Relaxed structures from a DFT study of Cl at the coincidence interface of Mo(110) with N-terminated wurtzite AlN(000-1)

They can include metastable forms and reference structures, such as a clean host or a free molecule. Learned potentials proposed many of the starting structures, and made any amorphous part.

A periodic cell (Al40ClMo71N40), relaxed in r2SCAN with the first 32 atoms held:
152
Lattice="-2.7286 7.7175 0 -10.9142 0 0 -1.0442 -0.6612 23.7837" pbc="T T T"
N -10.884 4.419 20.343
N -5.427 4.419 20.343
N -8.123 -0.19 20.369
N -2.667 -0.19 20.369
N -10.875 1.337 20.422
N -5.418 1.337 20.422
N -8.164 2.907 20.392
N -2.707 2.907 20.392
N -13.583 5.993 20.377
N -8.126 5.993 20.377
Al -9.059 1.349 21.027
Al -3.602 1.349 21.027
Al -11.819 2.879 21.017
Al -6.362 2.879 21.017
Al -9.093 4.477 21.002
Al -3.636 4.477 21.002
Al -11.752 5.965 21.004
Al -6.295 5.965 21.004
Al -11.789 -0.212 21.061
Al -6.333 -0.212 21.061
Mo -10.664 1.088 23.52
Mo -5.207 1.088 23.52
Mo -7.94 1.014 23.633
Mo -2.483 1.014 23.633
Mo -8.805 3.602 23.628
Mo -3.348 3.602 23.628
Mo -9.786 6.134 23.608
Mo -4.329 6.134 23.608
Mo -11.526 3.683 23.651
Mo -6.069 3.683 23.651
Mo -12.526 6.201 23.652
Mo -7.07 6.201 23.652
Mo -7.804 0.448 1.996
Mo -2.349 0.447 1.996
Mo -10.521 0.453 2.016
Mo -5.063 0.452 2.019
Mo -11.414 3.006 2.007
Mo -8.702 3.003 2.016
Mo -5.957 3.007 2.01
Mo -3.248 3 2.015
Mo -12.347 5.581 2.028
Mo -9.6 5.598 2.037
Mo -6.889 5.582 2.029
Mo -4.144 5.597 2.039
Mo -9.605 1.738 4.237
Mo -6.879 1.739 4.246
Mo -4.15 1.735 4.242
Mo -1.427 1.739 4.247
Mo -10.516 4.308 4.246
Mo -7.79 4.312 4.249
Mo -2.332 4.312 4.242
Mo -8.702 6.89 4.244
Mo -3.248 6.89 4.238
Mo -5.056 4.308 4.256
Mo -11.428 6.885 4.25
Mo -5.973 6.884 4.254
Mo -11.428 3.045 6.449
Mo -10.513 0.466 6.476
Mo -7.785 0.466 6.474
Mo -5.057 0.468 6.497
Mo -2.326 0.468 6.479
Mo -8.697 3.046 6.476
Mo -5.971 3.043 6.462
Mo -3.231 3.032 6.484
Mo -12.331 5.61 6.459
Mo -9.61 5.616 6.478
Mo -6.88 5.614 6.476
Mo -4.147 5.607 6.486
Mo -1.42 1.745 8.736
Mo -9.647 1.77 8.672
Mo -6.953 1.795 8.703
Mo -4.207 1.783 8.725
Mo -7.814 4.346 8.696
Mo -5.034 4.333 8.682
Mo -2.325 4.322 8.687
Mo -10.513 4.358 8.687
Mo -11.39 6.922 8.725
Mo -5.876 6.882 8.705
Mo -3.202 6.893 8.695
Mo -8.69 6.911 8.762
Cl -4.77 0.285 10.6
Mo -7.793 0.533 10.827
Mo -10.446 0.44 10.894
Mo -2.28 0.56 10.866
Mo -11.502 3.029 10.904
Mo -8.83 3.068 10.869
Mo -6.09 3.099 10.891
Mo -3.301 3.173 10.916
Mo -6.681 5.54 10.863
Mo -12.195 5.633 10.879
Mo -4.028 5.617 10.935
Mo -9.629 5.57 11.026
N -6.447 -0.307 12.827
N -0.906 -0.218 12.766
N -9.054 1.292 12.779
N -3.51 1.366 12.835
N -9.077 4.369 12.88
N -3.614 4.397 12.885
N -6.292 2.825 12.972
N -11.771 2.882 13.031
N -11.828 5.904 13.017
N -6.386 5.929 13
Al -5.383 1.24 13.389
Al -8.185 -0.264 13.521
Al -2.714 -0.229 13.491
Al -10.882 1.333 13.49
Al -8.101 2.833 13.51
Al -5.422 4.393 13.51
Al -13.618 5.941 13.5
Al -8.177 5.934 13.511
Al -2.645 2.867 13.573
Al -10.872 4.394 13.558
N -5.397 1.288 15.332
N -8.156 -0.21 15.406
N -2.677 -0.215 15.382
N -10.861 1.309 15.38
N -8.146 2.854 15.389
N -2.688 2.876 15.439
N -10.858 4.411 15.446
N -5.406 4.401 15.411
N -8.161 5.947 15.399
N -13.623 5.963 15.39
Al -6.338 -0.219 15.982
Al -0.882 -0.215 16.002
Al -9.069 1.323 16.012
Al -3.616 1.318 15.992
Al -6.32 2.838 15.964
Al -11.785 2.86 16.005
Al -9.057 4.407 16.013
Al -3.615 4.42 16.013
Al -11.804 5.958 15.992
Al -6.339 5.951 15.973
N -11.798 -0.202 17.885
N -6.34 -0.204 17.876
N -9.08 1.339 17.9
N -3.625 1.334 17.889
N -11.804 2.861 17.897
N -6.346 2.857 17.872
N -9.063 4.424 17.895
N -3.613 4.431 17.895
N -11.804 5.971 17.88
N -6.341 5.97 17.868
Al -8.142 -0.206 18.482
Al -2.688 -0.206 18.482
Al -10.881 1.329 18.512
Al -5.424 1.326 18.504
Al -8.152 2.883 18.494
Al -2.703 2.883 18.491
Al -10.883 4.418 18.465
Al -5.431 4.416 18.46
Al -13.603 5.976 18.49
Al -8.142 5.976 18.483

A periodic cell (Al40ClMo71N40), relaxed in r2SCAN with the first 32 atoms held:
152
Lattice="-2.7286 7.7175 0 -10.9142 0 0 -1.0442 -0.6612 23.7837" pbc="T T T"
N -10.884 4.419 20.343
N -5.427 4.419 20.343
N -8.123 -0.19 20.369
N -2.667 -0.19 20.369
N -10.875 1.337 20.422
N -5.418 1.337 20.422
N -8.164 2.907 20.392
N -2.707 2.907 20.392
N -13.583 5.993 20.377
N -8.126 5.993 20.377
Al -9.059 1.349 21.027
Al -3.602 1.349 21.027
Al -11.819 2.879 21.017
Al -6.362 2.879 21.017
Al -9.093 4.477 21.002
Al -3.636 4.477 21.002
Al -11.752 5.965 21.004
Al -6.295 5.965 21.004
Al -11.789 -0.212 21.061
Al -6.333 -0.212 21.061
Mo -10.664 1.088 23.52
Mo -5.207 1.088 23.52
Mo -7.94 1.014 23.633
Mo -2.483 1.014 23.633
Mo -8.805 3.602 23.628
Mo -3.348 3.602 23.628
Mo -9.786 6.134 23.608
Mo -4.329 6.134 23.608
Mo -11.526 3.683 23.651
Mo -6.069 3.683 23.651
Mo -12.526 6.201 23.652
Mo -7.07 6.201 23.652
Mo -10.516 0.436 2.017
Mo -7.797 0.429 1.998
Mo -5.058 0.439 2.018
Mo -2.343 0.429 1.996
Mo -11.41 2.989 2.007
Mo -8.697 2.985 2.011
Mo -5.949 2.99 2.007
Mo -3.24 2.987 2.016
Mo -12.341 5.564 2.027
Mo -9.595 5.579 2.036
Mo -6.882 5.564 2.031
Mo -4.138 5.579 2.035
Mo -9.592 1.706 4.235
Mo -4.133 1.704 4.241
Mo -1.411 1.711 4.246
Mo -7.772 4.281 4.247
Mo -2.32 4.28 4.244
Mo -11.414 6.857 4.244
Mo -8.689 6.859 4.24
Mo -3.234 6.858 4.243
Mo -6.865 1.71 4.252
Mo -10.501 4.279 4.25
Mo -5.044 4.277 4.25
Mo -5.959 6.857 4.25
Mo -10.495 0.417 6.477
Mo -7.765 0.423 6.474
Mo -5.034 0.425 6.484
Mo -2.313 0.416 6.475
Mo -11.407 2.996 6.451
Mo -8.676 2.997 6.479
Mo -5.947 2.985 6.458
Mo -3.217 2.991 6.491
Mo -12.31 5.566 6.458
Mo -9.586 5.574 6.477
Mo -6.851 5.563 6.471
Mo -4.131 5.562 6.474
Mo -1.365 1.635 8.675
Mo -9.586 1.717 8.676
Mo -6.868 1.7 8.739
Mo -10.488 4.298 8.693
Mo -7.778 4.274 8.673
Mo -5.075 4.309 8.665
Mo -2.274 4.261 8.7
Mo -3.186 6.82 8.703
Mo -11.38 6.874 8.721
Mo -8.646 6.854 8.698
Mo -5.929 6.866 8.719
Mo -4.135 1.715 8.78
Cl -3.225 3.076 10.627
Mo -11.503 2.961 10.834
Mo -10.563 0.426 10.917
Mo -2.252 0.38 10.867
Mo -7.736 0.465 10.862
Mo -8.803 2.99 10.889
Mo -6.081 3.011 10.893
Mo -9.502 5.506 10.872
Mo -4.112 5.458 10.873
Mo -6.707 5.574 10.904
Mo -12.113 5.718 10.929
Mo -5.068 0.304 10.958
N -6.401 -0.173 12.831
N -3.661 1.249 12.799
N -9.059 1.364 12.753
N -0.925 -0.108 12.851
N -11.859 2.933 12.942
N -9.11 4.415 12.87
N -6.307 2.901 13.027
N -3.677 4.548 12.957
N -6.422 5.945 13.019
N -11.866 5.988 13.017
Al -2.78 2.914 13.409
Al -8.195 -0.191 13.511
Al -2.746 -0.223 13.529
Al -5.435 1.35 13.523
Al -10.921 1.422 13.492
Al -8.111 2.906 13.525
Al -10.924 4.439 13.499
Al -13.669 6.035 13.529
Al -8.21 5.971 13.503
Al -5.44 4.453 13.554
N -2.73 2.897 15.348
N -8.163 -0.161 15.393
N -2.7 -0.183 15.41
N -5.426 1.341 15.407
N -10.878 1.369 15.378
N -8.171 2.9 15.402
N -10.893 4.449 15.404
N -13.63 6.019 15.42
N -8.194 5.993 15.396
N -5.44 4.445 15.451
Al -6.36 -0.183 16.008
Al -0.896 -0.168 16.007
Al -9.09 1.367 16.012
Al -3.624 1.364 15.999
Al -11.834 2.905 15.968
Al -6.352 2.892 16
Al -9.097 4.446 16.002
Al -3.626 4.452 15.983
Al -11.817 5.998 15.981
Al -6.369 5.99 15.993
N -11.809 -0.175 17.891
N -6.354 -0.184 17.891
N -9.093 1.36 17.901
N -3.631 1.362 17.895
N -11.825 2.888 17.875
N -6.364 2.882 17.896
N -9.083 4.446 17.889
N -3.619 4.449 17.882
N -11.807 5.995 17.875
N -6.36 5.995 17.883
Al -8.155 -0.186 18.486
Al -2.698 -0.184 18.483
Al -5.433 1.348 18.506
Al -10.896 1.355 18.506
Al -8.169 2.905 18.496
Al -2.713 2.908 18.492
Al -10.899 4.438 18.46
Al -5.436 4.438 18.458
Al -13.611 5.995 18.48
Al -8.158 5.992 18.488

A periodic cell (Al40ClMo71N40), relaxed in r2SCAN with the first 32 atoms held:
152
Lattice="-2.7286 7.7175 0 -10.9142 0 0 -1.0442 -0.6612 23.7837" pbc="T T T"
N -10.884 4.419 20.343
N -5.427 4.419 20.343
N -8.123 -0.19 20.369
N -2.667 -0.19 20.369
N -10.875 1.337 20.422
N -5.418 1.337 20.422
N -8.164 2.907 20.392
N -2.707 2.907 20.392
N -13.583 5.993 20.377
N -8.126 5.993 20.377
Al -9.059 1.349 21.027
Al -3.602 1.349 21.027
Al -11.819 2.879 21.017
Al -6.362 2.879 21.017
Al -9.093 4.477 21.002
Al -3.636 4.477 21.002
Al -11.752 5.965 21.004
Al -6.295 5.965 21.004
Al -11.789 -0.212 21.061
Al -6.333 -0.212 21.061
Mo -10.664 1.088 23.52
Mo -5.207 1.088 23.52
Mo -7.94 1.014 23.633
Mo -2.483 1.014 23.633
Mo -8.805 3.602 23.628
Mo -3.348 3.602 23.628
Mo -9.786 6.134 23.608
Mo -4.329 6.134 23.608
Mo -11.526 3.683 23.651
Mo -6.069 3.683 23.651
Mo -12.526 6.201 23.652
Mo -7.07 6.201 23.652
Mo -10.52 0.455 2.017
Mo -7.805 0.452 1.996
Mo -5.062 0.457 2.015
Mo -2.347 0.451 1.995
Mo -11.414 3.01 2.009
Mo -8.703 3.006 2.014
Mo -5.955 3.011 2.006
Mo -3.246 3.007 2.014
Mo -12.345 5.586 2.028
Mo -9.601 5.601 2.034
Mo -6.886 5.584 2.028
Mo -4.143 5.6 2.035
Mo -9.604 1.743 4.236
Mo -6.882 1.743 4.242
Mo -4.147 1.743 4.239
Mo -1.421 1.745 4.248
Mo -7.787 4.316 4.246
Mo -5.056 4.316 4.25
Mo -2.333 4.319 4.242
Mo -8.702 6.896 4.237
Mo -5.971 6.893 4.248
Mo -3.247 6.898 4.241
Mo -10.514 4.314 4.252
Mo -11.431 6.892 4.254
Mo -5.97 3.047 6.448
Mo -10.518 0.476 6.482
Mo -7.779 0.476 6.474
Mo -5.056 0.48 6.483
Mo -2.326 0.483 6.471
Mo -8.692 3.042 6.483
Mo -11.431 3.051 6.456
Mo -3.236 3.051 6.471
Mo -12.328 5.627 6.462
Mo -9.601 5.618 6.477
Mo -6.874 5.617 6.463
Mo -4.148 5.626 6.489
Mo -9.626 1.766 8.674
Mo -6.891 1.757 8.723
Mo -4.175 1.8 8.695
Mo -1.435 1.769 8.711
Mo -7.78 4.333 8.701
Mo -2.277 4.326 8.661
Mo -10.486 4.352 8.683
Mo -5.079 4.357 8.685
Mo -11.389 6.93 8.729
Mo -8.679 6.894 8.697
Mo -5.979 6.996 8.685
Mo -3.221 6.909 8.774
Cl -4.206 5.575 10.624
Mo -3.31 3.204 10.839
Mo -6.711 5.687 10.837
Mo -5.016 0.437 10.906
Mo -7.71 0.515 10.86
Mo -10.49 0.55 10.909
Mo -2.313 0.625 10.878
Mo -8.858 3.024 10.892
Mo -6.112 2.951 10.93
Mo -11.545 3.065 10.913
Mo -9.526 5.556 10.921
Mo -12.114 5.655 10.875
N -6.38 -0.218 12.789
N -0.882 -0.171 12.786
N -3.607 1.229 12.839
N -9.047 1.327 12.75
N -9.092 4.393 12.866
N -11.78 2.869 13.03
N -6.32 2.856 13.016
N -3.596 4.269 12.988
N -11.866 5.934 13.001
N -6.338 5.882 12.969
Al -2.689 -0.289 13.496
Al -8.188 -0.246 13.486
Al -10.879 1.332 13.523
Al -5.415 1.311 13.51
Al -8.117 2.87 13.523
Al -10.898 4.413 13.529
Al -5.378 4.373 13.538
Al -13.68 5.9 13.465
Al -8.137 5.934 13.462
Al -2.67 2.789 13.567
N -8.143 -0.207 15.374
N -2.674 -0.234 15.389
N -10.849 1.305 15.401
N -5.402 1.3 15.394
N -2.677 2.821 15.449
N -8.155 2.862 15.4
N -10.867 4.412 15.426
N -5.414 4.395 15.438
N -13.629 5.949 15.38
N -8.16 5.957 15.366
Al -6.34 -0.228 15.991
Al -0.876 -0.231 16
Al -9.061 1.321 16.015
Al -3.605 1.295 16.021
Al -11.782 2.854 16.006
Al -6.334 2.851 15.995
Al -9.068 4.418 15.999
Al -3.604 4.394 15.993
Al -6.342 5.944 15.979
Al -11.812 5.958 15.968
N -11.797 -0.207 17.887
N -6.343 -0.212 17.879
N -9.075 1.335 17.901
N -3.624 1.324 17.909
N -11.799 2.861 17.899
N -6.351 2.856 17.892
N -9.065 4.427 17.886
N -3.608 4.422 17.888
N -11.803 5.972 17.866
N -6.346 5.967 17.872
Al -8.144 -0.211 18.484
Al -2.686 -0.214 18.487
Al -10.879 1.325 18.51
Al -5.427 1.321 18.508
Al -8.157 2.884 18.496
Al -2.7 2.879 18.491
Al -10.884 4.421 18.462
Al -5.426 4.414 18.459
Al -13.602 5.969 18.483
Al -8.143 5.972 18.486

A periodic cell (Al40ClMo71N40), relaxed in r2SCAN with the first 32 atoms held:
152
Lattice="-2.7286 7.7175 0 -10.9142 0 0 -1.0442 -0.6612 23.7837" pbc="T T T"
N -10.884 4.419 20.343
N -5.427 4.419 20.343
N -8.123 -0.19 20.369
N -2.667 -0.19 20.369
N -10.875 1.337 20.422
N -5.418 1.337 20.422
N -8.164 2.907 20.392
N -2.707 2.907 20.392
N -13.583 5.993 20.377
N -8.126 5.993 20.377
Al -9.059 1.349 21.027
Al -3.602 1.349 21.027
Al -11.819 2.879 21.017
Al -6.362 2.879 21.017
Al -9.093 4.477 21.002
Al -3.636 4.477 21.002
Al -11.752 5.965 21.004
Al -6.295 5.965 21.004
Al -11.789 -0.212 21.061
Al -6.333 -0.212 21.061
Mo -10.664 1.088 23.52
Mo -5.207 1.088 23.52
Mo -7.94 1.014 23.633
Mo -2.483 1.014 23.633
Mo -8.805 3.602 23.628
Mo -3.348 3.602 23.628
Mo -9.786 6.134 23.608
Mo -4.329 6.134 23.608
Mo -11.526 3.683 23.651
Mo -6.069 3.683 23.651
Mo -12.526 6.201 23.652
Mo -7.07 6.201 23.652
Mo -10.553 0.398 2.013
Mo -7.831 0.392 1.992
Mo -5.095 0.397 2.013
Mo -2.375 0.391 1.991
Mo -11.443 2.948 2
Mo -8.731 2.949 2.009
Mo -3.273 2.948 2.01
Mo -5.985 2.95 2.003
Mo -12.372 5.529 2.025
Mo -9.628 5.539 2.033
Mo -6.915 5.529 2.027
Mo -4.171 5.54 2.031
Mo -9.649 1.647 4.231
Mo -4.189 1.644 4.225
Mo -1.465 1.65 4.241
Mo -6.926 1.651 4.244
Mo -10.555 4.224 4.242
Mo -7.831 4.218 4.234
Mo -5.103 4.221 4.248
Mo -2.371 4.217 4.238
Mo -11.473 6.798 4.235
Mo -8.743 6.8 4.241
Mo -6.015 6.796 4.238
Mo -3.288 6.798 4.236
Mo -11.483 2.9 6.443
Mo -6.025 2.904 6.446
Mo -10.572 0.332 6.466
Mo -7.854 0.339 6.468
Mo -5.125 0.328 6.462
Mo -2.397 0.329 6.47
Mo -8.758 2.914 6.479
Mo -3.296 2.906 6.457
Mo -12.391 5.477 6.464
Mo -9.679 5.478 6.463
Mo -6.939 5.479 6.465
Mo -4.217 5.469 6.457
Mo -4.308 1.623 8.649
Mo -9.717 1.606 8.706
Mo -7.014 1.603 8.716
Mo -1.5 1.6 8.668
Mo -2.381 4.14 8.655
Mo -10.579 4.189 8.682
Mo -7.851 4.165 8.655
Mo -5.116 4.172 8.663
Mo -8.763 6.745 8.704
Mo -3.255 6.677 8.656
Mo -11.478 6.77 8.718
Mo -6.016 6.717 8.775
Cl -2.307 0.357 10.624
Mo -10.824 0.171 10.827
Mo -5.329 0.259 10.842
Mo -9.616 5.358 10.832
Mo -7.811 0.394 10.907
Mo -3.516 2.694 10.863
Mo -8.939 2.834 10.918
Mo -6.123 2.935 10.911
Mo -11.548 2.982 10.937
Mo -4.064 5.175 10.876
Mo -6.846 5.393 10.883
Mo -12.245 5.561 10.912
N -8.955 1.427 12.824
N -6.345 -0.09 12.874
N -3.597 1.508 12.905
N -9.048 4.472 12.882
N -6.328 6.064 12.869
N -0.776 -0.095 12.951
N -11.765 2.949 13
N -6.298 2.979 13.024
N -3.596 4.541 12.971
N -11.786 6.01 12.996
Al -2.635 -0.066 13.417
Al -10.794 1.42 13.504
Al -5.379 1.446 13.525
Al -10.846 4.484 13.535
Al -5.391 4.525 13.528
Al -13.588 6.068 13.546
Al -8.143 6.058 13.462
Al -8.136 -0.15 13.552
Al -8.073 2.96 13.554
Al -2.661 2.996 13.564
N -8.12 -0.132 15.421
N -2.659 -0.125 15.351
N -10.816 1.416 15.406
N -5.388 1.399 15.417
N -8.123 2.95 15.428
N -2.657 2.961 15.443
N -10.836 4.492 15.43
N -5.395 4.503 15.426
N -13.578 6.04 15.438
N -8.128 6.041 15.366
Al -6.307 -0.139 16.001
Al -0.857 -0.127 15.978
Al -9.04 1.407 16.032
Al -3.58 1.401 15.994
Al -11.76 2.942 16.009
Al -6.308 2.945 16.005
Al -9.037 4.499 16.006
Al -3.589 4.502 16.016
Al -11.775 6.029 16.007
Al -6.314 6.055 15.972
N -11.787 -0.152 17.879
N -6.324 -0.161 17.888
N -9.06 1.383 17.916
N -3.604 1.382 17.896
N -11.789 2.912 17.903
N -6.335 2.913 17.899
N -9.051 4.478 17.893
N -3.603 4.476 17.903
N -11.783 6.016 17.892
N -6.331 6.024 17.87
Al -8.127 -0.166 18.488
Al -2.672 -0.161 18.481
Al -10.869 1.371 18.506
Al -5.407 1.371 18.501
Al -8.143 2.93 18.497
Al -2.689 2.928 18.491
Al -10.869 4.461 18.468
Al -5.418 4.466 18.464
Al -13.592 6.021 18.482
Al -8.128 6.019 18.487

A periodic cell (Al40ClMo71N40), relaxed in r2SCAN with the first 32 atoms held:
152
Lattice="-2.7286 7.7175 0 -10.9142 0 0 -1.0442 -0.6612 23.7837" pbc="T T T"
N -10.884 4.419 20.343
N -5.427 4.419 20.343
N -8.123 -0.19 20.369
N -2.667 -0.19 20.369
N -10.875 1.337 20.422
N -5.418 1.337 20.422
N -8.164 2.907 20.392
N -2.707 2.907 20.392
N -13.583 5.993 20.377
N -8.126 5.993 20.377
Al -9.059 1.349 21.027
Al -3.602 1.349 21.027
Al -11.819 2.879 21.017
Al -6.362 2.879 21.017
Al -9.093 4.477 21.002
Al -3.636 4.477 21.002
Al -11.752 5.965 21.004
Al -6.295 5.965 21.004
Al -11.789 -0.212 21.061
Al -6.333 -0.212 21.061
Mo -10.664 1.088 23.52
Mo -5.207 1.088 23.52
Mo -7.94 1.014 23.633
Mo -2.483 1.014 23.633
Mo -8.805 3.602 23.628
Mo -3.348 3.602 23.628
Mo -9.786 6.134 23.608
Mo -4.329 6.134 23.608
Mo -11.526 3.683 23.651
Mo -6.069 3.683 23.651
Mo -12.526 6.201 23.652
Mo -7.07 6.201 23.652
Mo -10.547 0.418 2.012
Mo -7.828 0.412 1.991
Mo -5.09 0.417 2.014
Mo -2.371 0.411 1.989
Mo -11.437 2.972 2.001
Mo -8.726 2.97 2.01
Mo -5.981 2.97 2.002
Mo -3.27 2.968 2.009
Mo -12.367 5.547 2.023
Mo -6.91 5.546 2.024
Mo -9.624 5.562 2.03
Mo -4.169 5.562 2.031
Mo -9.643 1.677 4.224
Mo -6.923 1.687 4.245
Mo -4.184 1.677 4.227
Mo -1.463 1.685 4.238
Mo -10.549 4.248 4.248
Mo -7.827 4.254 4.235
Mo -5.097 4.253 4.243
Mo -2.372 4.252 4.233
Mo -11.469 6.83 4.238
Mo -8.74 6.831 4.231
Mo -6.016 6.827 4.243
Mo -3.284 6.832 4.232
Mo -2.381 0.378 6.444
Mo -6.02 2.949 6.437
Mo -11.482 2.952 6.435
Mo -12.391 5.525 6.45
Mo -10.571 0.391 6.468
Mo -7.841 0.388 6.465
Mo -5.112 0.383 6.467
Mo -8.744 2.973 6.489
Mo -3.291 2.953 6.474
Mo -9.671 5.526 6.465
Mo -6.934 5.523 6.473
Mo -4.207 5.528 6.462
Mo -1.521 1.638 8.715
Mo -9.703 1.666 8.68
Mo -6.99 1.661 8.692
Mo -4.215 1.653 8.652
Mo -10.579 4.247 8.684
Mo -7.836 4.223 8.697
Mo -5.114 4.194 8.653
Mo -2.369 4.216 8.653
Mo -11.5 6.818 8.698
Mo -8.797 6.79 8.667
Mo -6.037 6.792 8.735
Mo -3.289 6.792 8.685
Mo -5.307 0.427 10.823
Mo -4.128 5.399 10.777
Mo -10.684 0.322 10.855
Mo -7.813 0.412 10.853
Mo -2.271 0.492 10.94
Mo -8.935 2.878 10.893
Mo -6.062 2.867 10.885
Mo -11.576 2.954 10.902
Mo -3.433 2.962 10.913
Mo -9.683 5.415 10.854
Mo -12.247 5.537 10.866
Cl -6.467 6.118 10.995
N -6.304 -0.169 12.802
N -8.98 1.372 12.768
N -3.515 1.386 12.812
N -9.024 4.457 12.798
N -0.872 -0.118 12.862
N -3.607 4.432 12.873
N -11.735 2.925 13.023
N -6.275 2.954 12.979
N -11.799 5.975 12.98
Al -8.125 -0.194 13.509
Al -10.816 1.391 13.501
Al -5.358 1.389 13.488
Al -8.064 2.929 13.514
Al -10.833 4.457 13.521
Al -13.619 6.002 13.479
Al -8.112 5.991 13.547
Al -2.639 -0.134 13.641
Al -2.615 2.934 13.553
Al -5.365 4.457 13.622
N -6.292 6.022 13.567
N -8.122 -0.156 15.384
N -5.37 1.342 15.382
N -10.804 1.37 15.391
N -8.117 2.918 15.394
N -2.655 2.928 15.425
N -10.842 4.452 15.416
N -13.596 6.012 15.385
N -8.225 5.993 15.436
N -2.601 -0.072 15.503
N -5.338 4.381 15.507
Al -6.316 6.006 15.799
Al -6.323 -0.175 16.016
Al -0.822 -0.153 16.035
Al -9.03 1.377 16.013
Al -11.758 2.901 15.996
Al -6.301 2.883 16.021
Al -9.057 4.451 16.032
Al -3.565 4.463 16.043
Al -11.777 6 15.974
Al -3.583 1.4 16.053
N -6.332 6.001 17.818
N -11.762 -0.175 17.911
N -6.329 -0.171 17.897
N -9.058 1.363 17.902
N -3.616 1.38 17.93
N -11.788 2.888 17.893
N -6.343 2.879 17.909
N -9.058 4.442 17.909
N -3.58 4.462 17.919
N -11.781 5.998 17.869
Al -5.423 4.46 18.437
Al -8.127 -0.183 18.486
Al -2.679 -0.194 18.457
Al -10.861 1.356 18.513
Al -5.414 1.354 18.52
Al -8.144 2.906 18.503
Al -2.684 2.914 18.506
Al -10.872 4.442 18.466
Al -13.579 6.003 18.496
Al -8.113 5.998 18.462

A periodic cell (Al40ClMo71N40), relaxed in r2SCAN with the first 32 atoms held:
152
Lattice="-2.7286 7.7175 0 -10.9142 0 0 -1.0442 -0.6612 23.7837" pbc="T T T"
N -10.884 4.419 20.343
N -5.427 4.419 20.343
N -8.123 -0.19 20.369
N -2.667 -0.19 20.369
N -10.875 1.337 20.422
N -5.418 1.337 20.422
N -8.164 2.907 20.392
N -2.707 2.907 20.392
N -13.583 5.993 20.377
N -8.126 5.993 20.377
Al -9.059 1.349 21.027
Al -3.602 1.349 21.027
Al -11.819 2.879 21.017
Al -6.362 2.879 21.017
Al -9.093 4.477 21.002
Al -3.636 4.477 21.002
Al -11.752 5.965 21.004
Al -6.295 5.965 21.004
Al -11.789 -0.212 21.061
Al -6.333 -0.212 21.061
Mo -10.664 1.088 23.52
Mo -5.207 1.088 23.52
Mo -7.94 1.014 23.633
Mo -2.483 1.014 23.633
Mo -8.805 3.602 23.628
Mo -3.348 3.602 23.628
Mo -9.786 6.134 23.608
Mo -4.329 6.134 23.608
Mo -11.526 3.683 23.651
Mo -6.069 3.683 23.651
Mo -12.526 6.201 23.652
Mo -7.07 6.201 23.652
Mo -10.49 0.486 2.013
Mo -7.776 0.481 1.995
Mo -5.036 0.485 2.016
Mo -2.32 0.479 1.995
Mo -11.386 3.04 2.006
Mo -8.675 3.034 2.012
Mo -5.933 3.041 2.008
Mo -3.219 3.033 2.014
Mo -12.321 5.614 2.028
Mo -9.574 5.627 2.038
Mo -6.865 5.616 2.029
Mo -4.118 5.627 2.036
Mo -9.56 1.782 4.242
Mo -6.837 1.786 4.245
Mo -4.11 1.787 4.234
Mo -1.38 1.786 4.242
Mo -10.468 4.355 4.243
Mo -5.016 4.355 4.247
Mo -2.289 4.358 4.244
Mo -11.384 6.931 4.25
Mo -8.665 6.943 4.245
Mo -5.932 6.932 4.25
Mo -3.206 6.939 4.234
Mo -7.748 4.359 4.25
Mo -12.26 5.692 6.438
Mo -10.443 0.537 6.476
Mo -4.996 0.533 6.478
Mo -2.27 0.539 6.467
Mo -7.717 0.551 6.486
Mo -11.363 3.111 6.456
Mo -8.635 3.108 6.478
Mo -5.909 3.114 6.472
Mo -3.176 3.117 6.469
Mo -9.546 5.686 6.493
Mo -6.809 5.683 6.456
Mo -4.08 5.689 6.458
Mo -4.052 1.802 8.656
Mo -1.339 1.839 8.709
Mo -9.544 1.858 8.713
Mo -10.472 4.425 8.681
Mo -7.767 4.434 8.676
Mo -5.023 4.422 8.724
Mo -2.252 4.42 8.676
Mo -11.311 7.012 8.737
Mo -8.618 6.983 8.684
Mo -5.838 6.999 8.711
Mo -3.146 6.986 8.666
Mo -6.796 1.83 8.794
Cl -5.823 3.268 10.708
Mo -3.218 3.305 10.725
Mo -8.674 3.244 10.806
Mo -6.711 5.824 10.846
Mo -4.838 0.444 10.919
Mo -10.368 0.543 10.865
Mo -7.738 0.535 10.928
Mo -2.261 0.637 10.885
Mo -11.463 3.106 10.904
Mo -12.131 5.726 10.913
Mo -9.463 5.671 10.938
Mo -3.856 5.897 10.958
N -6.417 -0.277 12.762
N -0.965 -0.275 12.768
N -9.105 1.23 12.799
N -3.679 1.214 12.816
N -3.686 4.341 12.806
N -9.12 4.351 12.871
N -11.814 2.841 13.017
N -6.395 5.836 12.984
N -11.867 5.889 13.04
N -6.44 2.759 13.247
Al -8.215 -0.293 13.528
Al -2.77 -0.325 13.496
Al -10.929 1.278 13.487
Al -2.73 2.801 13.476
Al -5.487 4.293 13.526
Al -10.911 4.371 13.54
Al -13.663 5.871 13.508
Al -8.184 5.876 13.493
Al -5.492 1.264 13.558
Al -8.212 2.799 13.575
N -2.712 -0.252 15.382
N -8.169 -0.238 15.406
N -5.421 1.232 15.433
N -10.906 1.263 15.375
N -2.738 2.824 15.375
N -10.904 4.382 15.434
N -5.431 4.385 15.431
N -13.658 5.919 15.39
N -8.196 5.917 15.386
N -8.247 2.827 15.454
Al -6.381 2.817 15.927
Al -6.366 -0.266 16.026
Al -0.92 -0.259 16
Al -9.12 1.284 16.033
Al -3.633 1.282 16.013
Al -11.831 2.826 15.975
Al -9.112 4.386 16.028
Al -3.645 4.373 16.008
Al -11.836 5.926 15.985
Al -6.37 5.92 15.983
N -6.364 -0.231 17.901
N -0.905 -0.226 17.884
N -9.108 1.31 17.915
N -3.634 1.317 17.902
N -11.828 2.842 17.88
N -6.373 2.842 17.865
N -9.091 4.415 17.906
N -3.627 4.405 17.892
N -11.825 5.953 17.875
N -6.365 5.954 17.874
Al -8.165 -0.227 18.491
Al -2.705 -0.225 18.487
Al -10.906 1.31 18.511
Al -5.445 1.317 18.497
Al -8.172 2.866 18.487
Al -2.716 2.866 18.497
Al -10.907 4.401 18.464
Al -5.45 4.394 18.454
Al -13.621 5.955 18.488
Al -8.16 5.957 18.495
